Relaxed surfaces of Rb2UO4 (I4/mmm)

Miller indices refer to the conventional cell with roughly a = 4.3 Å, c = 13.9 Å. A slab's termination, or an adsorbate's site, needn't be the most stable one. Unless it was free, the lattice is the bulk crystal's, which may come from another functional.

A (001) slab (8 O, 4 Rb and 2 U atoms), relaxed in r2SCAN:
14
Lattice="4.3634 0 0 0 4.3634 0 0 0 27.1409" pbc="T T F"
Rb 0 0 7.976
O 2.182 2.182 8.166
O 2.182 0 10.075
O 0 2.182 10.075
U 2.182 2.182 10.084
O 2.182 2.182 12.016
Rb 0 0 12.223
Rb 2.182 2.182 14.918
O 0 0 15.125
U 0 0 17.057
O 2.182 0 17.066
O 0 2.182 17.066
O 0 0 18.975
Rb 2.182 2.182 19.164

A (100) slab (20 O, 10 Rb and 5 U atoms), relaxed in r2SCAN:
35
Lattice="4.3634 0 0 0 13.9388 0 0 0 24.6268" pbc="T T F"
O 2.182 0 7.948
U 0 0 7.993
O 0 1.859 7.965
Rb 0 4.98 8.039
Rb 0 8.959 8.039
O 0 12.08 7.965
O 2.182 6.969 8.095
O 0 0 10.099
Rb 2.182 2.214 10.143
O 2.182 4.974 10.116
O 0 6.969 10.131
U 2.182 6.969 10.121
O 2.182 8.965 10.116
Rb 2.182 11.725 10.143
U 0 0 12.313
O 2.182 0 12.313
O 0 1.903 12.313
Rb 0 4.9 12.313
O 2.182 6.969 12.313
Rb 0 9.038 12.313
O 0 12.036 12.313
O 0 0 14.528
Rb 2.182 2.214 14.484
O 2.182 4.974 14.511
O 0 6.969 14.496
U 2.182 6.969 14.505
O 2.182 8.965 14.511
Rb 2.182 11.725 14.484
O 2.182 6.969 16.532
U 0 0 16.634
Rb 0 4.98 16.588
Rb 0 8.959 16.588
O 2.182 0 16.679
O 0 1.859 16.662
O 0 12.08 16.662

A (110) slab (16 O, 8 Rb and 4 U atoms), relaxed in r2SCAN:
28
Lattice="6.1707 0 0 -3.0854 6.9694 0 0 0 28.2415" pbc="T T F"
O 4.58 0 8.383
U 6.113 0 9.542
Rb 3.152 2.191 9.477
Rb 0.067 4.778 9.477
O 0.032 1.939 9.553
O 3.117 5.03 9.553
O 1.629 0 10.807
O 4.708 0 11.269
U 3.057 0 12.58
O 3.051 1.93 12.572
Rb -0.023 2.161 12.591
Rb 3.063 4.809 12.591
O -0.035 5.04 12.572
O 1.431 0 13.963
O 4.517 0 14.278
U 6.142 0 15.662
O -0.035 1.93 15.67
Rb 3.063 2.161 15.65
Rb -0.023 4.809 15.65
O 3.051 5.04 15.67
O 1.623 0 16.972
O 4.714 0 17.435
U 3.028 0 18.699
O 3.117 1.939 18.689
O 0.032 5.03 18.689
Rb 0.067 2.191 18.764
Rb 3.152 4.778 18.764
O 1.495 0 19.859

A (101) slab (32 O, 16 Rb and 8 U atoms), relaxed in r2SCAN:
56
Lattice="7.6218 0 0 2.498 8.3616 0 0 0 32.5565" pbc="T T F"
O 3.12 8.17 8.204
Rb 3.127 1.12 8.689
Rb 4.456 5.701 8.742
O 5.709 0.532 9.563
O 6.92 4.792 9.734
U 7.524 0.025 9.992
O 8.186 2.265 10.043
U 8.727 4.22 10.043
O 9.411 6.133 10.048
O 2.967 3.636 10.081
O 4.199 7.871 10.663
Rb 5.573 2.839 11.452
Rb 6.879 7.09 11.534
O 6.949 0.2 12.08
O 8.42 4.318 12.193
Rb 1.913 1.646 12.743
Rb 3.207 5.932 12.744
O 5.899 5.051 13.556
O 4.594 0.92 13.658
U 6.369 0.376 14.194
O 7.015 2.446 14.201
U 7.645 4.544 14.204
O 8.246 6.656 14.199
O 3.02 8.193 14.73
O 1.762 4.04 14.86
Rb 4.423 3.239 15.635
Rb 5.671 7.407 15.636
O 5.79 0.55 16.296
O 6.956 4.75 16.261
Rb 0.701 2.061 16.921
Rb 1.951 6.255 16.92
O 3.362 1.261 17.696
O 4.602 5.469 17.827
U 5.101 0.756 18.352
O 5.731 2.854 18.356
U 6.377 4.924 18.363
O 6.998 7.005 18.357
O 8.152 4.38 18.899
O 6.846 0.249 19.001
Rb 3.211 3.654 19.814
Rb 4.414 7.73 19.813
O 4.326 0.982 20.364
O 5.797 5.1 20.476
Rb 8.365 6.572 21.022
Rb 7.173 2.461 21.104
O 3.423 5.791 21.894
U 4.019 1.08 22.513
O 2.157 1.664 22.475
O 4.56 3.035 22.514
O 5.833 7.529 22.508
U 5.222 5.275 22.564
O 5.826 0.508 22.823
O 7.036 4.768 22.993
Rb 3.166 7.961 23.814
Rb 1.996 4.18 23.867
O 4.502 5.492 24.353

A (112) slab (16 O, 8 Rb and 4 U atoms), relaxed in r2SCAN:
28
Lattice="6.1707 0 0 0 7.6218 0 0 0 27.1851" pbc="T T F"
O 1.635 0.508 8.383
Rb 2.987 5.678 8.493
O 6.153 5.913 8.62
U 0.064 0.023 9.413
O 6.135 1.764 10.245
Rb 3.033 1.956 10.351
O 4.523 7.091 10.565
O 1.47 6.925 10.991
Rb 6.169 4.405 11.24
O 3.1 4.615 11.375
U 3.114 6.372 12.191
O 3.134 0.517 12.972
Rb 0.023 0.715 13.082
O 4.744 5.798 13.439
O 1.659 5.699 13.746
Rb 3.108 3.16 14.103
O 0.049 3.357 14.213
U 0.029 5.125 14.994
O 0.015 6.882 15.81
Rb 3.083 7.092 15.945
O 4.556 4.572 16.194
O 1.438 4.405 16.62
Rb 6.118 1.919 16.834
O 3.049 2.111 16.941
U 3.15 3.852 17.772
O 3.068 5.584 18.565
Rb 6.072 5.819 18.692
O 4.721 3.367 18.802
